Relaxed structures from a DFT study of RuO3 adsorbed on Ru(0001) precovered with 15.7 Si per nm²

They can include metastable forms and reference structures, such as a clean host or a free molecule. Learned potentials proposed many of the starting structures, and made any amorphous part.

A slab (O3Ru65Si16), relaxed in rev-vdW-DF2 with the first 32 atoms held:
84
Lattice="10.8425 0 0 -5.4212 9.3898 0 0 0 25" pbc="T T F"
Ru 0 1.565 6
Ru 2.711 1.565 6
Ru 5.421 1.565 6
Ru 8.132 1.565 6
Ru -1.355 3.912 6
Ru 1.355 3.912 6
Ru 4.066 3.912 6
Ru 6.777 3.912 6
Ru -2.711 6.26 6
Ru 0 6.26 6
Ru 2.711 6.26 6
Ru 5.421 6.26 6
Ru -4.066 8.607 6
Ru -1.355 8.607 6
Ru 1.355 8.607 6
Ru 4.066 8.607 6
Ru 1.355 0.783 8.138
Ru 4.066 0.783 8.138
Ru 6.777 0.783 8.138
Ru 9.487 0.783 8.138
Ru 0 3.13 8.138
Ru 2.711 3.13 8.138
Ru 5.421 3.13 8.138
Ru 8.132 3.13 8.138
Ru -1.355 5.477 8.138
Ru 1.355 5.477 8.138
Ru 4.066 5.477 8.138
Ru 6.777 5.477 8.138
Ru -2.711 7.825 8.138
Ru 0 7.825 8.138
Ru 2.711 7.825 8.138
Ru 5.421 7.825 8.138
Ru 0.021 1.557 10.235
Ru -1.355 3.911 10.213
Ru 1.37 3.904 10.178
Ru 4.082 3.923 10.249
Ru 6.781 3.889 10.227
Ru 5.402 6.245 10.234
Ru -2.707 6.266 10.216
Ru -0.005 6.296 10.22
Ru 2.742 6.269 10.219
Ru 4.07 8.592 10.246
Ru 2.716 1.53 10.28
Ru 5.408 1.551 10.286
Ru 8.129 1.553 10.257
Ru -4.054 8.609 10.284
Ru -1.352 8.607 10.305
Ru 1.358 8.614 10.317
Ru 1.328 5.453 12.22
Ru 8.152 3.133 12.331
Ru 0.016 3.182 12.31
Ru 2.683 3.152 12.293
Ru 6.764 5.43 12.319
Ru -1.335 5.463 12.307
Ru 1.313 0.78 12.432
Ru 9.515 0.828 12.389
Ru 5.423 3.117 12.425
Ru 5.443 7.79 12.431
Ru 6.79 0.8 12.504
Ru 4.04 5.452 12.548
Ru -2.756 7.754 12.498
Ru 0.012 7.794 12.46
Ru 2.706 7.807 12.475
Ru 4.027 0.758 12.676
Si 2.57 1.862 14.248
Si 0.045 4.842 14.178
Si 2.363 6.115 14.219
Si 4.17 8.77 14.229
Si -0.199 2.056 14.335
Si -2.532 5.908 14.305
Si 8.281 1.722 14.424
Si 3.988 3.831 14.355
Si 6.924 3.808 14.379
Si 5.541 5.791 14.448
Si -1.646 8.575 14.434
Si 5.403 1.653 14.464
Si 1.773 8.877 14.464
Si -4.234 7.865 14.598
Si 0.16 7.603 15.471
O 5.338 8.767 15.509
O -3.053 8.723 15.557
Ru 1.221 1.085 15.923
Si 1.122 5.535 16.235
O 1.392 2.351 17.073

A slab (O3Ru65Si16), relaxed in rev-vdW-DF2 with the first 32 atoms held:
84
Lattice="10.8425 0 0 -5.4212 9.3898 0 0 0 25" pbc="T T F"
Ru 0 1.565 6
Ru 2.711 1.565 6
Ru 5.421 1.565 6
Ru 8.132 1.565 6
Ru -1.355 3.912 6
Ru 1.355 3.912 6
Ru 4.066 3.912 6
Ru 6.777 3.912 6
Ru -2.711 6.26 6
Ru 0 6.26 6
Ru 2.711 6.26 6
Ru 5.421 6.26 6
Ru -4.066 8.607 6
Ru -1.355 8.607 6
Ru 1.355 8.607 6
Ru 4.066 8.607 6
Ru 1.355 0.783 8.138
Ru 4.066 0.783 8.138
Ru 6.777 0.783 8.138
Ru 9.487 0.783 8.138
Ru 0 3.13 8.138
Ru 2.711 3.13 8.138
Ru 5.421 3.13 8.138
Ru 8.132 3.13 8.138
Ru -1.355 5.477 8.138
Ru 1.355 5.477 8.138
Ru 4.066 5.477 8.138
Ru 6.777 5.477 8.138
Ru -2.711 7.825 8.138
Ru 0 7.825 8.138
Ru 2.711 7.825 8.138
Ru 5.421 7.825 8.138
Ru 8.128 1.574 10.229
Ru -1.312 3.917 10.236
Ru 4.084 3.882 10.248
Ru 6.758 3.918 10.239
Ru 0.001 6.252 10.218
Ru 2.731 6.255 10.235
Ru -1.35 8.616 10.232
Ru 1.375 8.595 10.22
Ru 4.088 8.595 10.241
Ru 0.01 1.59 10.257
Ru 2.697 1.552 10.254
Ru 5.428 1.558 10.267
Ru 1.345 3.905 10.251
Ru -2.708 6.254 10.251
Ru 5.422 6.292 10.255
Ru -4.081 8.592 10.268
Ru 9.503 0.776 12.32
Ru 8.126 3.245 12.311
Ru -0.002 7.816 12.327
Ru 6.729 0.696 12.422
Ru 1.336 0.777 12.383
Ru 4.057 0.763 12.435
Ru 2.718 3.118 12.392
Ru 4.091 5.446 12.357
Ru -1.317 5.513 12.423
Ru 1.349 5.511 12.354
Ru 6.752 5.502 12.399
Ru -2.7 7.809 12.373
Ru 2.731 7.79 12.352
Ru 5.436 3.098 12.491
Ru 0.008 3.131 12.682
Ru 5.397 7.867 12.814
Si 8.07 1.715 13.97
Si -1.58 4.037 14.341
Si 2.888 6.276 14.31
Si 2.566 1.473 14.38
Si 1.662 4.199 14.366
Si -2.699 6.23 14.402
Si 1.605 8.425 14.395
Si -1.266 8.632 14.386
Si 5.504 1.359 14.51
Si 4.089 3.556 14.488
Si 6.732 4.01 14.467
Si 5.323 6.091 14.502
Si 0.047 6.515 14.49
Si -3.784 8.492 14.47
Si 4.284 9.194 14.473
Si 0.3 2.337 14.94
O 2.887 8.902 15.538
O -0.379 0.876 15.662
O -0.967 3.356 15.808
Ru 8.576 1.646 16.049

A slab (O3Ru65Si16), relaxed in rev-vdW-DF2 with the first 32 atoms held:
84
Lattice="10.8425 0 0 -5.4212 9.3898 0 0 0 25" pbc="T T F"
Ru 0 1.565 6
Ru 2.711 1.565 6
Ru 5.421 1.565 6
Ru 8.132 1.565 6
Ru -1.355 3.912 6
Ru 1.355 3.912 6
Ru 4.066 3.912 6
Ru 6.777 3.912 6
Ru -2.711 6.26 6
Ru 0 6.26 6
Ru 2.711 6.26 6
Ru 5.421 6.26 6
Ru -4.066 8.607 6
Ru -1.355 8.607 6
Ru 1.355 8.607 6
Ru 4.066 8.607 6
Ru 1.355 0.783 8.138
Ru 4.066 0.783 8.138
Ru 6.777 0.783 8.138
Ru 9.487 0.783 8.138
Ru 0 3.13 8.138
Ru 2.711 3.13 8.138
Ru 5.421 3.13 8.138
Ru 8.132 3.13 8.138
Ru -1.355 5.477 8.138
Ru 1.355 5.477 8.138
Ru 4.066 5.477 8.138
Ru 6.777 5.477 8.138
Ru -2.711 7.825 8.138
Ru 0 7.825 8.138
Ru 2.711 7.825 8.138
Ru 5.421 7.825 8.138
Ru 2.707 1.546 10.231
Ru 5.418 1.572 10.23
Ru -2.711 6.244 10.236
Ru 5.407 6.246 10.246
Ru -0.012 6.254 10.231
Ru -4.074 8.606 10.235
Ru -1.346 8.605 10.219
Ru 1.366 8.592 10.23
Ru 0.007 1.575 10.256
Ru 8.147 1.567 10.252
Ru -1.338 3.907 10.257
Ru 1.366 3.913 10.253
Ru 4.088 3.908 10.257
Ru 6.804 3.905 10.259
Ru 2.723 6.273 10.258
Ru 4.078 8.627 10.259
Ru 6.751 0.767 12.326
Ru -2.709 7.826 12.323
Ru 1.356 0.751 12.437
Ru 4.079 0.751 12.379
Ru 2.783 3.08 12.382
Ru 5.453 3.118 12.431
Ru -1.381 5.499 12.441
Ru 4.052 5.472 12.437
Ru 6.751 5.474 12.39
Ru 1.347 5.565 12.381
Ru 5.405 7.807 12.391
Ru -0.015 7.852 12.374
Ru 2.713 7.857 12.429
Ru 9.485 0.81 12.472
Ru 0.016 3.137 12.472
Ru 8.158 3.115 12.473
Si 1.675 4.098 14.115
Si 2.756 1.476 14.307
Si -2.825 6.307 14.343
Si -0.054 6.346 14.313
Si -4.076 8.478 14.345
Si 7.882 1.409 14.383
Si 5.36 1.523 14.432
Si 0.111 1.6 14.412
Si 6.939 3.939 14.439
Si -1.25 3.979 14.403
Si 5.314 6.208 14.449
Si -1.385 8.582 14.442
Si 1.31 8.554 14.442
Si 4.176 8.733 14.448
Si 4.218 3.807 14.464
Si 2.706 6.433 14.469
O -0.793 2.667 15.541
O 1.565 1.697 15.566
O -0.461 5.195 15.564
Ru 0.926 3.662 16.087

A slab (O3Ru65Si16), relaxed in rev-vdW-DF2 with the first 32 atoms held:
84
Lattice="10.8425 0 0 -5.4212 9.3898 0 0 0 25" pbc="T T F"
Ru 0 1.565 6
Ru 2.711 1.565 6
Ru 5.421 1.565 6
Ru 8.132 1.565 6
Ru -1.355 3.912 6
Ru 1.355 3.912 6
Ru 4.066 3.912 6
Ru 6.777 3.912 6
Ru -2.711 6.26 6
Ru 0 6.26 6
Ru 2.711 6.26 6
Ru 5.421 6.26 6
Ru -4.066 8.607 6
Ru -1.355 8.607 6
Ru 1.355 8.607 6
Ru 4.066 8.607 6
Ru 1.355 0.783 8.138
Ru 4.066 0.783 8.138
Ru 6.777 0.783 8.138
Ru 9.487 0.783 8.138
Ru 0 3.13 8.138
Ru 2.711 3.13 8.138
Ru 5.421 3.13 8.138
Ru 8.132 3.13 8.138
Ru -1.355 5.477 8.138
Ru 1.355 5.477 8.138
Ru 4.066 5.477 8.138
Ru 6.777 5.477 8.138
Ru -2.711 7.825 8.138
Ru 0 7.825 8.138
Ru 2.711 7.825 8.138
Ru 5.421 7.825 8.138
Ru 2.728 1.55 10.246
Ru 5.407 1.548 10.235
Ru 0.002 1.575 10.249
Ru 8.144 1.575 10.237
Ru -1.353 3.908 10.243
Ru 1.352 3.915 10.246
Ru 4.069 3.907 10.214
Ru 6.788 3.903 10.23
Ru 2.706 6.255 10.248
Ru 5.442 6.261 10.236
Ru -4.066 8.608 10.244
Ru 1.352 8.601 10.246
Ru 4.064 8.59 10.239
Ru -2.697 6.261 10.258
Ru 0.013 6.263 10.269
Ru -1.344 8.612 10.263
Ru 6.793 0.806 12.343
Ru 5.41 3.121 12.345
Ru 1.333 0.802 12.379
Ru 9.489 0.769 12.36
Ru -0.002 3.119 12.449
Ru 2.722 3.124 12.36
Ru 8.105 3.116 12.448
Ru -1.362 5.432 12.432
Ru 6.75 5.444 12.388
Ru 4.097 5.474 12.362
Ru 2.721 7.834 12.413
Ru 5.407 7.822 12.398
Ru -2.736 7.881 12.424
Ru 4.06 0.8 12.538
Ru 1.408 5.454 12.455
Ru 0.018 7.88 12.508
Si -2.799 6.315 14.184
Si 0.022 6.265 14.187
Si -0.06 1.548 14.415
Si 8.227 1.523 14.396
Si 2.671 1.613 14.431
Si 5.463 1.575 14.42
Si -1.41 3.818 14.354
Si 1.473 3.833 14.396
Si 6.611 3.765 14.438
Si 4.082 3.922 14.372
Si 2.883 6.194 14.383
Si 5.496 6.205 14.443
Si -1.395 8.56 14.38
Si 4.032 8.55 14.445
Si -4.197 8.671 14.394
Si 1.432 8.8 14.397
O 0.359 6.136 15.789
O -1.633 4.362 15.865
Ru -1.569 6.5 16.032
O -1.449 8.537 16.021

A slab (O3Ru65Si16), relaxed in rev-vdW-DF2 with the first 32 atoms held:
84
Lattice="10.8425 0 0 -5.4212 9.3898 0 0 0 25" pbc="T T F"
Ru 0 1.565 6
Ru 2.711 1.565 6
Ru 5.421 1.565 6
Ru 8.132 1.565 6
Ru -1.355 3.912 6
Ru 1.355 3.912 6
Ru 4.066 3.912 6
Ru 6.777 3.912 6
Ru -2.711 6.26 6
Ru 0 6.26 6
Ru 2.711 6.26 6
Ru 5.421 6.26 6
Ru -4.066 8.607 6
Ru -1.355 8.607 6
Ru 1.355 8.607 6
Ru 4.066 8.607 6
Ru 1.355 0.783 8.138
Ru 4.066 0.783 8.138
Ru 6.777 0.783 8.138
Ru 9.487 0.783 8.138
Ru 0 3.13 8.138
Ru 2.711 3.13 8.138
Ru 5.421 3.13 8.138
Ru 8.132 3.13 8.138
Ru -1.355 5.477 8.138
Ru 1.355 5.477 8.138
Ru 4.066 5.477 8.138
Ru 6.777 5.477 8.138
Ru -2.711 7.825 8.138
Ru 0 7.825 8.138
Ru 2.711 7.825 8.138
Ru 5.421 7.825 8.138
Ru 8.135 1.547 10.22
Ru 0.017 1.563 10.241
Ru 2.704 1.574 10.218
Ru 5.429 1.581 10.221
Ru 1.358 3.912 10.239
Ru 4.067 3.913 10.236
Ru 2.693 6.257 10.237
Ru -1.347 8.6 10.244
Ru 1.359 8.595 10.243
Ru 4.087 8.586 10.236
Ru -1.333 3.921 10.263
Ru 6.797 3.915 10.251
Ru 5.441 6.244 10.251
Ru -2.706 6.253 10.303
Ru -0.03 6.263 10.284
Ru -4.036 8.6 10.262
Ru 9.494 0.745 12.328
Ru 4.085 0.824 12.303
Ru 8.159 3.093 12.35
Ru 5.434 7.808 12.35
Ru 1.368 0.767 12.42
Ru 6.758 0.801 12.371
Ru -0.011 3.101 12.381
Ru 2.699 3.151 12.427
Ru 5.404 3.152 12.354
Ru 4.029 5.476 12.358
Ru 2.734 7.84 12.375
Ru -1.389 5.415 12.499
Ru 6.736 5.405 12.542
Ru 1.322 5.509 12.458
Ru -2.714 7.909 12.487
Ru -0.002 7.915 12.464
Si -0.037 6.416 14.244
Si 8.117 1.381 14.308
Si 2.906 1.664 14.287
Si 1.566 4.102 14.339
Si -2.899 6.41 14.255
Si -0.006 0.917 14.42
Si 5.618 1.913 14.447
Si 5.294 6.141 14.381
Si 2.691 6.293 14.387
Si 4.17 8.333 14.409
Si 1.562 8.622 14.442
Si 7.466 3.829 14.543
Si 4.088 3.986 14.46
Si -0.95 9.066 14.475
Si -0.89 3.065 14.618
Si -3.45 8.891 14.718
O 0.431 3.843 15.578
Ru -1.482 5.047 15.641
O -2.976 6.407 15.892
O -0.108 6.595 15.861
